Relaxed structures from a DFT study of Cr on W's site beside a vacancy of Se in free-standing monolayer 2H-WSe2

They can include metastable forms and reference structures, such as a clean host or a free molecule. Learned potentials proposed many of the starting structures, and made any amorphous part.

A slab (CrSe71W35, charge -2, net moment 2 μB), relaxed in HSE06:
107
Lattice="19.7233 0 0 -9.8616 17.0809 0 0 0 19" pbc="T T F"
Se -0.002 1.902 7.726
Se -1.658 4.773 7.835
Se 1.658 4.774 7.834
Se 3.252 1.922 7.882
Se 6.561 1.902 7.937
Se 13.161 1.902 7.937
Se 16.469 1.922 7.881
Se 4.93 4.745 7.927
Se 14.793 4.745 7.926
Se -3.292 7.599 7.918
Se 0 7.635 7.883
Se 3.292 7.6 7.918
Se 6.572 7.582 7.947
Se 13.151 7.582 7.947
Se -4.931 10.435 7.936
Se 4.931 10.435 7.936
Se 8.211 10.415 7.944
Se 11.513 10.415 7.944
Se -1.647 10.458 7.922
Se 1.647 10.458 7.922
Se 9.862 13.228 7.902
Se -6.568 13.268 7.905
Se -3.29 13.292 7.933
Se 0 13.299 7.932
Se 3.29 13.292 7.933
Se 6.569 13.269 7.906
Se -8.251 16.104 7.879
Se -4.939 16.132 7.905
Se -1.647 16.141 7.94
Se 1.646 16.141 7.94
Se 4.938 16.133 7.905
Se 8.25 16.104 7.878
Se 9.861 1.902 7.955
Se 8.216 4.738 7.957
Se 11.507 4.738 7.957
Se 9.862 7.577 7.957
Cr -0.002 0.14 9.401
W -1.503 2.892 9.443
W 1.499 2.894 9.443
W 3.264 0.016 9.527
W 16.46 0.018 9.528
W 0 5.707 9.503
W 6.552 -0.001 9.588
W 9.861 0.002 9.605
W 13.17 -0.001 9.588
W 8.203 2.839 9.611
W 11.519 2.839 9.611
W 4.889 2.851 9.572
W 14.833 2.851 9.572
W -3.265 5.689 9.563
W 3.265 5.69 9.564
W 6.56 5.686 9.606
W 9.861 5.683 9.619
W 13.163 5.686 9.605
W -4.921 8.536 9.597
W -1.641 8.549 9.568
W 1.641 8.549 9.568
W 4.921 8.536 9.597
W 8.212 8.525 9.611
W 11.511 8.525 9.611
W -6.565 11.391 9.595
W -3.288 11.391 9.591
W 0 11.397 9.586
W 3.288 11.391 9.591
W 6.566 11.391 9.595
W 9.862 11.366 9.594
W -4.948 14.241 9.578
W -1.646 14.24 9.594
W 1.646 14.24 9.594
W 4.948 14.242 9.579
W 8.235 14.166 9.555
W 11.489 14.165 9.555
Se -8.338 16.208 11.098
Se 8.337 16.208 11.1
Se 3.113 1.92 11.155
Se 6.52 1.894 11.25
Se 13.202 1.894 11.25
Se 16.607 1.92 11.157
Se -1.563 4.694 11.186
Se 1.562 4.695 11.186
Se 4.887 4.732 11.243
Se 14.836 4.732 11.243
Se -3.26 7.574 11.238
Se 0 7.573 11.206
Se 3.26 7.575 11.238
Se -1.641 10.437 11.242
Se 1.641 10.437 11.242
Se -6.589 13.302 11.249
Se -3.303 13.297 11.245
Se 3.303 13.297 11.245
Se 6.59 13.303 11.249
Se 9.862 13.27 11.241
Se -4.99 16.153 11.225
Se 4.99 16.154 11.225
Se 9.861 1.894 11.268
Se 8.202 4.735 11.271
Se 11.521 4.735 11.271
Se 6.557 7.583 11.266
Se 9.862 7.584 11.274
Se 13.167 7.583 11.266
Se -4.925 10.439 11.255
Se 4.925 10.439 11.255
Se 8.21 10.434 11.259
Se 11.513 10.434 11.259
Se 0 13.29 11.252
Se -1.662 16.137 11.254
Se 1.662 16.137 11.254

A slab (CrSe71W35, charge -2, net moment 4 μB), relaxed in HSE06:
107
Lattice="19.7233 0 0 -9.8616 17.0809 0 0 0 19" pbc="T T F"
Se 3.325 1.886 7.815
Se 16.34 1.919 7.798
Se -1.659 4.814 7.791
Se 1.652 4.767 7.837
Se -8.1 16.049 7.766
Se 8.173 16.119 7.817
Se 6.586 1.899 7.886
Se 9.852 1.899 7.906
Se 13.109 1.902 7.888
Se 4.929 4.748 7.903
Se 8.212 4.749 7.91
Se 11.49 4.75 7.906
Se 14.773 4.766 7.894
Se -3.294 7.616 7.879
Se 0.005 7.594 7.899
Se 3.29 7.595 7.9
Se 6.57 7.595 7.913
Se 9.853 7.596 7.915
Se 13.14 7.6 7.902
Se -4.917 10.43 7.896
Se -1.631 10.438 7.894
Se 1.648 10.436 7.902
Se 4.928 10.434 7.912
Se 8.213 10.439 7.907
Se 11.507 10.437 7.9
Se -6.527 13.24 7.86
Se -3.259 13.268 7.887
Se 0.01 13.277 7.9
Se 3.281 13.277 7.899
Se 6.558 13.271 7.876
Se 9.861 13.288 7.887
Se -4.873 16.105 7.86
Se -1.623 16.123 7.89
Se 1.636 16.127 7.894
Se 4.897 16.122 7.867
Se -0.049 1.783 8.138
W 1.706 2.871 9.443
W 17.902 2.947 9.447
Cr 9.952 16.734 9.365
W 16.377 0.065 9.492
W 4.922 2.825 9.534
W 14.768 2.84 9.532
W -3.27 5.722 9.526
W -0.016 5.664 9.523
W -8.149 14.208 9.508
W -4.907 14.212 9.535
W 4.931 14.23 9.545
W 8.184 14.246 9.52
W -6.52 17.078 9.483
W -3.266 17.073 9.542
W 3.275 17.079 9.547
W 8.208 2.845 9.564
W 11.49 2.851 9.565
W 3.263 5.694 9.55
W 6.569 5.696 9.569
W 9.854 5.695 9.572
W 13.133 5.704 9.559
W -4.928 8.542 9.558
W -1.649 8.544 9.55
W 1.649 8.541 9.561
W 4.925 8.536 9.573
W 8.21 8.546 9.573
W 11.503 8.548 9.567
W -6.557 11.379 9.554
W -3.272 11.381 9.557
W 0.006 11.381 9.563
W 3.282 11.385 9.567
W 6.57 11.396 9.564
W 9.864 11.394 9.553
W -1.632 14.228 9.556
W 1.644 14.233 9.56
W 0 17.075 9.561
Se -8.197 16.153 11.121
Se 8.266 16.242 11.101
Se 3.226 1.878 11.17
Se 6.555 1.887 11.21
Se 9.852 1.894 11.224
Se 13.146 1.899 11.213
Se 16.448 1.898 11.191
Se -1.651 4.72 11.196
Se 1.604 4.679 11.183
Se 4.906 4.724 11.202
Se 8.207 4.741 11.23
Se 11.503 4.747 11.228
Se 14.801 4.749 11.187
Se -3.283 7.586 11.213
Se -0.005 7.561 11.193
Se 3.275 7.574 11.227
Se 6.568 7.59 11.234
Se 9.859 7.599 11.229
Se 13.15 7.596 11.223
Se -4.919 10.435 11.219
Se -1.636 10.429 11.221
Se 1.643 10.431 11.229
Se 4.93 10.443 11.227
Se 8.222 10.457 11.223
Se 11.507 10.454 11.219
Se -6.552 13.282 11.208
Se -3.277 13.28 11.214
Se 0.006 13.281 11.221
Se 3.294 13.292 11.218
Se 6.583 13.313 11.215
Se 9.87 13.333 11.169
Se -4.924 16.126 11.18
Se -1.642 16.126 11.218
Se 1.65 16.133 11.22
Se 4.947 16.147 11.189

A slab (CrSe71W35), relaxed in HSE06:
107
Lattice="19.7233 0 0 -9.8616 17.0809 0 0 0 19" pbc="T T F"
Se 0 1.82 7.767
Se 3.258 1.921 7.832
Se 16.465 1.921 7.832
Se -1.651 4.717 7.832
Se 1.651 4.717 7.832
Se 6.565 1.905 7.886
Se 9.862 1.903 7.902
Se 13.158 1.905 7.886
Se 4.932 4.744 7.887
Se 8.218 4.745 7.907
Se 11.506 4.745 7.907
Se 14.791 4.744 7.887
Se -3.291 7.582 7.888
Se 0 7.593 7.867
Se 3.291 7.582 7.888
Se 6.576 7.589 7.906
Se 9.862 7.589 7.912
Se 13.147 7.589 7.906
Se -4.937 10.436 7.899
Se -1.647 10.438 7.888
Se 1.647 10.438 7.888
Se 4.937 10.436 7.899
Se 8.219 10.434 7.904
Se 11.504 10.434 7.904
Se -6.587 13.289 7.88
Se -3.292 13.285 7.887
Se 0 13.287 7.889
Se 3.292 13.285 7.887
Se 6.586 13.289 7.88
Se 9.862 13.274 7.872
Se -4.941 16.133 7.862
Se -1.647 16.137 7.889
Se 1.647 16.137 7.889
Se 4.941 16.133 7.862
Se -8.296 16.157 7.856
Se 8.295 16.156 7.855
Cr -0.001 0.072 9.403
W -1.533 2.8 9.438
W 1.533 2.8 9.438
W 3.238 0.018 9.484
W 6.554 0.005 9.539
W 13.169 0.005 9.539
W 16.485 0.017 9.484
W 4.897 2.844 9.534
W 14.826 2.844 9.534
W -3.27 5.666 9.535
W 0 5.658 9.494
W 3.269 5.666 9.535
W -1.642 8.529 9.54
W 1.642 8.529 9.54
W 0 11.385 9.548
W -4.947 14.245 9.536
W -1.649 14.237 9.547
W 1.649 14.237 9.547
W 4.947 14.245 9.536
W 8.243 14.259 9.523
W 11.48 14.259 9.523
W 9.862 0.001 9.553
W 8.206 2.843 9.561
W 11.517 2.843 9.561
W 6.565 5.688 9.563
W 9.862 5.69 9.572
W 13.158 5.688 9.563
W -4.926 8.533 9.56
W 4.926 8.533 9.56
W 8.216 8.54 9.57
W 11.507 8.54 9.57
W -6.581 11.399 9.557
W -3.29 11.389 9.552
W 3.29 11.389 9.552
W 6.581 11.399 9.557
W 9.862 11.396 9.558
Se 3.158 1.898 11.145
Se 16.565 1.898 11.145
Se -8.342 16.269 11.078
Se 8.34 16.268 11.079
Se 6.535 1.894 11.206
Se 9.862 1.894 11.218
Se 13.188 1.894 11.206
Se -1.581 4.651 11.154
Se 1.581 4.651 11.154
Se 4.902 4.727 11.208
Se 8.208 4.737 11.227
Se 11.515 4.737 11.227
Se 14.821 4.727 11.208
Se 0 7.549 11.181
Se -3.268 7.563 11.205
Se 3.268 7.563 11.205
Se 6.565 7.587 11.226
Se 9.862 7.59 11.233
Se 13.159 7.587 11.227
Se -4.932 10.443 11.215
Se -1.643 10.429 11.206
Se 1.643 10.429 11.206
Se 4.932 10.443 11.215
Se 8.218 10.45 11.223
Se 11.506 10.45 11.223
Se -6.599 13.324 11.201
Se -3.302 13.296 11.204
Se 0 13.288 11.207
Se 3.302 13.296 11.204
Se 6.598 13.324 11.201
Se 9.861 13.316 11.206
Se -1.66 16.137 11.205
Se 1.66 16.137 11.205
Se -4.988 16.157 11.177
Se 4.987 16.157 11.177

A slab (CrSe71W35, charge -1, net moment 1 μB), relaxed in HSE06:
107
Lattice="19.7233 0 0 -9.8616 17.0809 0 0 0 19" pbc="T T F"
Se 6.532 1.894 7.788
Se 9.862 1.896 7.774
Se 13.191 1.894 7.788
Se -1.565 4.682 7.838
Se 1.565 4.683 7.838
Se 4.896 4.73 7.795
Se 8.206 4.74 7.77
Se 11.518 4.74 7.77
Se 14.827 4.73 7.795
Se -3.264 7.566 7.801
Se 0 7.563 7.828
Se 3.264 7.566 7.801
Se 6.563 7.589 7.776
Se 9.862 7.593 7.77
Se 13.161 7.589 7.776
Se -4.927 10.437 7.789
Se -1.641 10.429 7.797
Se 1.642 10.429 7.797
Se 4.927 10.437 7.789
Se 8.218 10.449 7.788
Se 11.505 10.449 7.788
Se -6.59 13.307 7.809
Se -3.298 13.291 7.795
Se 0 13.284 7.789
Se 3.298 13.291 7.795
Se 6.589 13.307 7.809
Se 9.862 13.317 7.83
Se -4.968 16.147 7.817
Se -1.656 16.134 7.786
Se 1.656 16.134 7.786
Se 4.968 16.147 7.817
Se 3.138 1.916 7.876
Se 16.585 1.915 7.876
Se -8.293 16.213 7.921
Se 8.293 16.212 7.921
W 9.862 0.001 9.437
W 8.206 2.842 9.431
W 11.517 2.842 9.431
W 6.564 5.69 9.436
W 9.862 5.689 9.425
W 13.16 5.69 9.436
W -4.923 8.532 9.444
W 4.923 8.532 9.444
W 8.215 8.537 9.434
W 11.509 8.537 9.434
W -1.645 14.236 9.448
W 1.644 14.236 9.448
W 3.28 0.012 9.514
W 6.566 0.002 9.454
W 13.157 0.002 9.454
W 16.443 0.011 9.514
W 4.902 2.847 9.467
W 14.821 2.847 9.467
W -3.263 5.674 9.471
W 0 5.687 9.524
W 3.263 5.674 9.471
W -1.641 8.538 9.468
W 1.641 8.538 9.468
W -6.57 11.386 9.452
W -3.285 11.387 9.451
W 0 11.387 9.454
W 3.286 11.387 9.451
W 6.57 11.386 9.452
W 9.862 11.387 9.458
W -8.211 14.231 9.503
W -4.935 14.237 9.467
W 4.935 14.237 9.467
W 8.211 14.231 9.503
W -1.514 2.874 9.575
W 1.514 2.875 9.576
Cr 9.862 16.983 9.668
Se 6.569 1.904 11.108
Se 9.862 1.904 11.088
Se 13.154 1.904 11.108
Se 4.933 4.744 11.112
Se 8.217 4.742 11.086
Se 11.506 4.742 11.086
Se 14.79 4.744 11.112
Se -3.291 7.586 11.119
Se 0 7.615 11.149
Se 3.291 7.586 11.119
Se 6.574 7.585 11.097
Se 9.862 7.583 11.088
Se 13.149 7.585 11.097
Se -4.927 10.429 11.107
Se -1.645 10.445 11.118
Se 1.645 10.445 11.118
Se 4.927 10.429 11.107
Se 8.214 10.425 11.106
Se 11.509 10.425 11.106
Se -6.557 13.265 11.136
Se -3.281 13.284 11.114
Se 0 13.29 11.109
Se 3.281 13.285 11.114
Se 6.557 13.265 11.136
Se 9.861 13.266 11.144
Se -4.915 16.13 11.138
Se -1.64 16.137 11.105
Se 1.639 16.137 11.105
Se 4.915 16.13 11.138
Se 0 1.811 11.23
Se 3.261 1.922 11.155
Se 16.462 1.921 11.154
Se -1.652 4.747 11.192
Se 1.652 4.748 11.193
Se -8.191 16.103 11.206
Se 8.191 16.103 11.206

A slab (CrSe71W35, charge +2, net moment 2 μB), relaxed in rev-vdW-DF2:
107
Lattice="19.8263 0 0 -9.9132 17.1701 0 0 0 19" pbc="T T F"
Se 0 1.826 7.746
Se 3.278 1.929 7.81
Se 16.548 1.929 7.811
Se -1.658 4.741 7.811
Se 1.658 4.741 7.811
Se 0 7.626 7.849
Se -8.322 16.233 7.829
Se -4.966 16.217 7.842
Se 4.966 16.218 7.843
Se 8.323 16.234 7.83
Se 6.6 1.913 7.865
Se 9.913 1.912 7.881
Se 13.226 1.913 7.865
Se 4.955 4.766 7.865
Se 8.26 4.768 7.885
Se 11.566 4.768 7.885
Se 14.871 4.766 7.865
Se -3.308 7.62 7.864
Se 3.307 7.62 7.864
Se 6.609 7.627 7.883
Se 9.913 7.627 7.889
Se 13.217 7.626 7.883
Se -4.962 10.489 7.878
Se -1.655 10.489 7.867
Se 1.655 10.49 7.867
Se 4.962 10.489 7.878
Se 8.262 10.488 7.881
Se 11.564 10.488 7.881
Se 9.913 13.35 7.85
Se -6.616 13.355 7.854
Se -3.308 13.353 7.866
Se 0 13.354 7.869
Se 3.309 13.353 7.867
Se 6.617 13.356 7.855
Se -1.655 16.22 7.869
Se 1.655 16.22 7.869
Cr 0.001 0.06 9.4
W -1.549 2.813 9.443
W 1.549 2.813 9.443
W 3.26 0.019 9.489
W 6.589 0.004 9.542
W 13.238 0.004 9.543
W 16.567 0.019 9.489
W 4.926 2.855 9.537
W 14.9 2.855 9.537
W -3.286 5.699 9.537
W 0 5.681 9.499
W 3.285 5.699 9.537
W -1.651 8.57 9.542
W 1.651 8.571 9.542
W 0 11.441 9.55
W -8.274 14.33 9.523
W -4.972 14.317 9.538
W -1.657 14.31 9.55
W 1.657 14.31 9.55
W 4.973 14.318 9.538
W 8.274 14.331 9.524
W 9.913 0 9.556
W 8.248 2.857 9.563
W 11.578 2.857 9.563
W 6.598 5.716 9.563
W 9.913 5.718 9.572
W 13.228 5.716 9.564
W -4.951 8.575 9.56
W 4.95 8.575 9.56
W 8.258 8.584 9.57
W 11.568 8.583 9.57
W -3.306 11.446 9.553
W 3.306 11.446 9.554
W -6.616 11.459 9.557
W 6.616 11.459 9.557
W 9.913 11.459 9.557
Se -8.38 16.346 11.106
Se 8.382 16.347 11.105
Se 3.179 1.906 11.172
Se 6.571 1.903 11.232
Se 9.913 1.904 11.242
Se 13.255 1.903 11.233
Se 16.647 1.906 11.172
Se -1.595 4.672 11.179
Se 1.594 4.672 11.179
Se 4.928 4.751 11.231
Se 8.251 4.762 11.25
Se 14.898 4.751 11.232
Se -3.286 7.602 11.231
Se 0 7.584 11.206
Se 3.286 7.602 11.231
Se 6.599 7.625 11.249
Se 13.227 7.625 11.249
Se -4.958 10.495 11.238
Se -1.651 10.48 11.231
Se 1.651 10.48 11.231
Se 4.958 10.495 11.238
Se 8.262 10.504 11.245
Se 11.564 10.504 11.245
Se -6.63 13.39 11.227
Se -3.319 13.364 11.228
Se 0 13.354 11.231
Se 3.319 13.364 11.229
Se 6.63 13.391 11.227
Se 9.913 13.39 11.224
Se -5.012 16.238 11.203
Se -1.669 16.22 11.23
Se 1.669 16.22 11.231
Se 5.012 16.239 11.203
Se 11.575 4.762 11.25
Se 9.913 7.63 11.254

A slab (CrSe71W35, charge +1, net moment 3 μB), relaxed in rev-vdW-DF2:
107
Lattice="19.8263 0 0 -9.9132 17.1701 0 0 0 19" pbc="T T F"
Se 3.298 1.932 7.814
Se 16.528 1.932 7.814
Se -1.67 4.796 7.785
Se 1.67 4.795 7.786
Se 0 7.641 7.85
Se -6.598 13.33 7.838
Se 6.598 13.33 7.838
Se 9.913 13.32 7.823
Se -8.236 16.175 7.756
Se -4.942 16.212 7.83
Se 4.942 16.212 7.83
Se 8.235 16.174 7.756
Se 0 1.793 7.949
Se 6.61 1.919 7.856
Se 9.913 1.914 7.874
Se 13.216 1.919 7.856
Se 4.961 4.772 7.867
Se 8.261 4.771 7.881
Se 11.566 4.771 7.88
Se 14.865 4.772 7.867
Se -3.312 7.633 7.861
Se 3.312 7.633 7.861
Se 6.612 7.627 7.873
Se 9.913 7.622 7.878
Se 13.214 7.628 7.873
Se -4.954 10.483 7.863
Se -1.654 10.497 7.857
Se 1.654 10.497 7.858
Se 4.954 10.483 7.863
Se 8.257 10.475 7.863
Se 11.57 10.475 7.863
Se -3.299 13.352 7.854
Se 0 13.356 7.86
Se 3.299 13.352 7.854
Se -1.65 16.223 7.862
Se 1.65 16.223 7.862
Cr 9.913 16.938 9.323
W -1.613 2.94 9.441
W 1.613 2.938 9.443
W 3.288 0.006 9.474
W 6.597 0.009 9.533
W 9.913 0.003 9.549
W 13.23 0.01 9.532
W 16.538 0.006 9.473
W 4.94 2.855 9.53
W 14.887 2.856 9.529
W -3.282 5.715 9.538
W 0 5.69 9.499
W 3.282 5.715 9.538
W -1.656 8.586 9.535
W 1.656 8.586 9.535
W -6.606 11.441 9.541
W -3.306 11.448 9.542
W 0 11.446 9.541
W 3.306 11.448 9.542
W 6.606 11.441 9.541
W 9.913 11.44 9.534
W -4.962 14.31 9.522
W -1.653 14.311 9.541
W 1.653 14.311 9.54
W 4.963 14.31 9.522
W 8.267 14.312 9.488
W 11.56 14.312 9.489
W 8.254 2.859 9.557
W 11.573 2.859 9.556
W 6.603 5.726 9.558
W 9.913 5.72 9.564
W 13.223 5.726 9.558
W 4.957 8.58 9.552
W 8.262 8.58 9.558
W 11.565 8.58 9.558
W 14.869 8.58 9.552
Se -8.344 16.296 11.094
Se 8.344 16.296 11.094
Se 3.186 1.919 11.157
Se 6.581 1.905 11.227
Se 9.913 1.905 11.236
Se 13.246 1.905 11.226
Se 16.641 1.92 11.156
Se -1.606 4.737 11.209
Se 1.606 4.737 11.208
Se 4.936 4.757 11.22
Se 8.253 4.765 11.242
Se 11.573 4.765 11.242
Se 14.89 4.757 11.22
Se -3.293 7.62 11.224
Se 0 7.605 11.195
Se 3.293 7.621 11.224
Se 6.604 7.631 11.242
Se 9.913 7.629 11.244
Se 13.222 7.631 11.242
Se -4.955 10.496 11.229
Se -1.652 10.491 11.223
Se 1.652 10.491 11.223
Se 4.955 10.496 11.229
Se 8.261 10.499 11.228
Se 11.565 10.5 11.228
Se -6.628 13.375 11.2
Se -3.315 13.364 11.217
Se 0 13.357 11.223
Se 3.315 13.364 11.217
Se 6.629 13.375 11.2
Se 9.913 13.374 11.187
Se -4.993 16.231 11.19
Se -1.665 16.221 11.221
Se 1.666 16.221 11.221
Se 4.993 16.231 11.189

A slab (CrSe71W35), relaxed in rev-vdW-DF2:
107
Lattice="19.8263 0 0 -9.9132 17.1701 0 0 0 19" pbc="T T F"
Se -0.001 1.829 7.747
Se 3.277 1.933 7.813
Se 16.549 1.932 7.815
Se -1.659 4.742 7.818
Se 1.657 4.742 7.817
Se -8.328 16.235 7.836
Se -4.967 16.219 7.846
Se 4.967 16.219 7.848
Se 8.327 16.236 7.837
Se 6.6 1.915 7.869
Se 9.913 1.914 7.885
Se 13.226 1.915 7.871
Se 4.956 4.77 7.868
Se 8.26 4.77 7.889
Se 11.566 4.77 7.89
Se 14.869 4.769 7.87
Se -3.308 7.623 7.871
Se 0 7.63 7.853
Se 3.307 7.623 7.87
Se 6.61 7.63 7.887
Se 9.913 7.63 7.893
Se 13.216 7.629 7.888
Se -4.962 10.491 7.882
Se -1.655 10.492 7.872
Se 1.655 10.492 7.872
Se 4.962 10.491 7.882
Se 8.261 10.49 7.885
Se 11.565 10.49 7.885
Se 9.913 13.347 7.855
Se -6.617 13.357 7.86
Se -3.308 13.355 7.87
Se 0 13.357 7.873
Se 3.308 13.355 7.871
Se 6.617 13.358 7.861
Se -1.655 16.222 7.872
Se 1.655 16.222 7.873
Cr 0 0.068 9.402
W -1.547 2.81 9.445
W 1.546 2.811 9.444
W 3.257 0.023 9.487
W 6.589 0.006 9.542
W 13.237 0.005 9.544
W 16.569 0.023 9.489
W 4.923 2.858 9.536
W 14.903 2.858 9.539
W -3.286 5.699 9.539
W 0 5.685 9.5
W 3.286 5.699 9.537
W -1.651 8.573 9.545
W 1.65 8.573 9.544
W -4.972 14.318 9.539
W 4.971 14.319 9.54
W 8.278 14.334 9.525
W 11.549 14.333 9.524
W 9.913 0.002 9.557
W 8.249 2.859 9.563
W 11.576 2.859 9.564
W 6.599 5.719 9.564
W 9.913 5.721 9.573
W 13.226 5.718 9.565
W -4.951 8.579 9.563
W 4.951 8.579 9.562
W 8.259 8.586 9.571
W 11.567 8.586 9.571
W -3.307 11.449 9.555
W 0 11.445 9.552
W 3.306 11.448 9.555
W -6.614 11.459 9.558
W 6.614 11.46 9.559
W 9.913 11.456 9.558
W -1.657 14.312 9.551
W 1.657 14.312 9.551
Se -8.382 16.348 11.103
Se 8.383 16.348 11.103
Se 3.18 1.908 11.169
Se 6.57 1.905 11.228
Se 9.912 1.906 11.24
Se 13.255 1.905 11.229
Se 16.646 1.908 11.172
Se -1.594 4.674 11.177
Se 1.594 4.674 11.176
Se 4.929 4.753 11.229
Se 8.251 4.763 11.247
Se 11.574 4.763 11.248
Se 14.897 4.754 11.231
Se -3.287 7.604 11.229
Se 0 7.587 11.206
Se 3.286 7.603 11.228
Se 6.599 7.627 11.247
Se 13.226 7.627 11.248
Se -4.958 10.498 11.237
Se -1.652 10.483 11.229
Se 1.651 10.483 11.229
Se 4.957 10.497 11.237
Se 8.261 10.505 11.244
Se 11.565 10.506 11.244
Se -6.631 13.393 11.223
Se -3.319 13.366 11.227
Se 0 13.357 11.23
Se 3.318 13.366 11.227
Se 6.631 13.393 11.224
Se 9.913 13.388 11.222
Se -5.014 16.241 11.199
Se -1.669 16.222 11.228
Se 1.668 16.222 11.229
Se 5.014 16.241 11.201
Se 9.913 7.632 11.253

A slab (CrSe71W35, charge -1, net moment 1 μB), relaxed in rev-vdW-DF2:
107
Lattice="19.8263 0 0 -9.9132 17.1701 0 0 0 19" pbc="T T F"
Se 0 1.795 7.747
Se 3.275 1.935 7.83
Se 16.551 1.935 7.83
Se -1.655 4.748 7.813
Se 1.654 4.748 7.813
Se 0 7.643 7.844
Se 9.913 13.344 7.844
Se -8.28 16.214 7.802
Se -4.957 16.221 7.848
Se 4.956 16.221 7.847
Se 8.279 16.214 7.802
Se 6.601 1.914 7.876
Se 9.913 1.914 7.895
Se 13.225 1.914 7.876
Se 4.956 4.768 7.874
Se 8.259 4.768 7.898
Se 11.566 4.768 7.898
Se 14.869 4.768 7.874
Se -3.306 7.622 7.87
Se 3.305 7.622 7.87
Se 6.607 7.627 7.89
Se 9.913 7.626 7.897
Se 13.218 7.628 7.889
Se -4.957 10.488 7.88
Se -1.655 10.497 7.87
Se 1.654 10.497 7.87
Se 4.956 10.488 7.88
Se 8.258 10.487 7.881
Se 11.567 10.487 7.881
Se -6.605 13.35 7.853
Se 6.604 13.35 7.853
Se -3.304 13.357 7.872
Se 0 13.36 7.876
Se 3.303 13.357 7.872
Se -1.653 16.223 7.88
Se 1.652 16.223 7.88
Cr 9.913 17.141 9.35
W -1.511 2.843 9.445
W 1.51 2.843 9.446
W 3.277 0.023 9.49
W 6.593 0.003 9.549
W 13.233 0.003 9.549
W 16.549 0.023 9.49
W 4.926 2.861 9.54
W 14.9 2.861 9.54
W -3.281 5.7 9.537
W 0 5.706 9.494
W 3.28 5.7 9.537
W -1.649 8.579 9.541
W 1.648 8.579 9.541
W 9.913 11.455 9.549
W -8.267 14.327 9.507
W -4.968 14.317 9.538
W 4.967 14.317 9.538
W 8.266 14.327 9.507
W 9.913 0.001 9.565
W 8.248 2.857 9.572
W 11.578 2.857 9.572
W 6.597 5.721 9.569
W 9.913 5.721 9.579
W 13.228 5.721 9.569
W -4.948 8.579 9.562
W 4.947 8.579 9.562
W 8.257 8.586 9.571
W 11.568 8.586 9.571
W -3.305 11.449 9.554
W 0 11.447 9.551
W 3.304 11.449 9.554
W -6.609 11.456 9.554
W 6.608 11.456 9.554
W -1.656 14.312 9.555
W 1.655 14.312 9.555
Se -8.376 16.333 11.087
Se 8.376 16.333 11.087
Se 3.162 1.921 11.162
Se 6.566 1.904 11.237
Se 9.913 1.906 11.248
Se 13.259 1.904 11.236
Se 16.664 1.921 11.161
Se -1.579 4.688 11.186
Se 1.578 4.688 11.186
Se 4.923 4.754 11.231
Se 14.903 4.754 11.231
Se -3.282 7.604 11.226
Se -0.001 7.598 11.203
Se 3.281 7.604 11.226
Se 6.597 7.63 11.248
Se 13.229 7.63 11.248
Se -4.956 10.497 11.235
Se -1.651 10.485 11.228
Se 1.651 10.485 11.228
Se 4.955 10.497 11.235
Se 8.261 10.509 11.238
Se 11.564 10.509 11.238
Se -6.633 13.39 11.216
Se -3.319 13.365 11.228
Se 0 13.356 11.233
Se 3.318 13.365 11.228
Se 6.632 13.39 11.216
Se 9.913 13.393 11.202
Se -5.009 16.238 11.205
Se -1.668 16.22 11.236
Se 1.667 16.22 11.236
Se 5.008 16.238 11.204
Se 8.249 4.765 11.253
Se 11.577 4.765 11.253
Se 9.913 7.635 11.253

A slab (CrSe71W35, charge -2, net moment 2 μB), relaxed in rev-vdW-DF2:
107
Lattice="19.8263 0 0 -9.9132 17.1701 0 0 0 19" pbc="T T F"
Se -0.002 1.782 7.76
Se 3.296 1.926 7.798
Se 16.525 1.928 7.798
Se -1.657 4.747 7.799
Se 1.655 4.748 7.797
Se -0.001 7.632 7.84
Se -6.598 13.349 7.842
Se 6.599 13.352 7.843
Se 9.912 13.362 7.844
Se -8.257 16.207 7.784
Se -4.947 16.212 7.827
Se 4.947 16.213 7.828
Se 8.259 16.211 7.788
Se 6.605 1.913 7.857
Se 9.913 1.913 7.878
Se 13.219 1.914 7.859
Se 4.958 4.771 7.857
Se 8.26 4.771 7.882
Se 11.565 4.771 7.883
Se 14.866 4.772 7.858
Se -3.303 7.621 7.86
Se 3.302 7.622 7.859
Se 6.608 7.632 7.879
Se 9.913 7.632 7.887
Se 13.218 7.632 7.88
Se -4.955 10.487 7.872
Se -1.653 10.492 7.86
Se 1.653 10.493 7.86
Se 4.955 10.488 7.872
Se 8.259 10.496 7.874
Se 11.567 10.495 7.874
Se -3.298 13.35 7.859
Se 0 13.353 7.864
Se 3.299 13.351 7.859
Se -1.649 16.218 7.862
Se 1.649 16.218 7.863
Cr 9.918 17.1 9.35
W -1.564 2.824 9.421
W 1.559 2.828 9.418
W 3.306 0.03 9.472
W 9.913 -0.001 9.548
W 16.518 0.034 9.473
W 4.93 2.86 9.518
W 14.894 2.861 9.521
W -3.281 5.698 9.523
W 0 5.692 9.485
W 3.279 5.698 9.522
W -1.648 8.579 9.532
W 1.647 8.579 9.532
W -3.3 11.446 9.544
W 0 11.442 9.541
W 3.3 11.446 9.544
W -6.604 11.458 9.545
W 6.604 11.459 9.546
W 9.913 11.464 9.542
W -8.25 14.333 9.5
W -4.957 14.314 9.525
W -1.653 14.309 9.541
W 1.652 14.309 9.542
W 4.957 14.315 9.526
W 8.25 14.335 9.501
W -3.315 17.167 9.53
W 3.314 17.167 9.531
W 8.25 2.858 9.554
W 11.574 2.858 9.555
W 6.599 5.722 9.553
W 9.912 5.722 9.564
W 13.226 5.722 9.554
W -4.945 8.578 9.552
W 4.945 8.578 9.551
W 8.257 8.591 9.56
W 11.568 8.591 9.561
Se -8.346 16.331 11.088
Se 8.348 16.335 11.088
Se 3.181 1.916 11.152
Se 6.569 1.902 11.216
Se 9.912 1.905 11.23
Se 13.254 1.902 11.217
Se 16.641 1.917 11.156
Se -1.588 4.669 11.168
Se 1.588 4.669 11.169
Se 4.924 4.752 11.211
Se 8.249 4.764 11.236
Se 11.576 4.765 11.237
Se 14.9 4.754 11.213
Se -3.28 7.599 11.216
Se 0 7.587 11.191
Se 3.28 7.599 11.215
Se 6.597 7.63 11.234
Se 9.913 7.637 11.24
Se 13.228 7.631 11.235
Se -4.953 10.495 11.225
Se -1.65 10.481 11.221
Se 1.65 10.481 11.221
Se 4.952 10.496 11.225
Se 8.261 10.515 11.227
Se 11.565 10.515 11.228
Se -6.622 13.391 11.209
Se -3.312 13.362 11.218
Se 0 13.353 11.221
Se 3.312 13.362 11.218
Se 6.623 13.392 11.21
Se 9.913 13.41 11.189
Se -4.997 16.236 11.19
Se -1.666 16.219 11.219
Se 1.665 16.219 11.22
Se 4.997 16.236 11.192
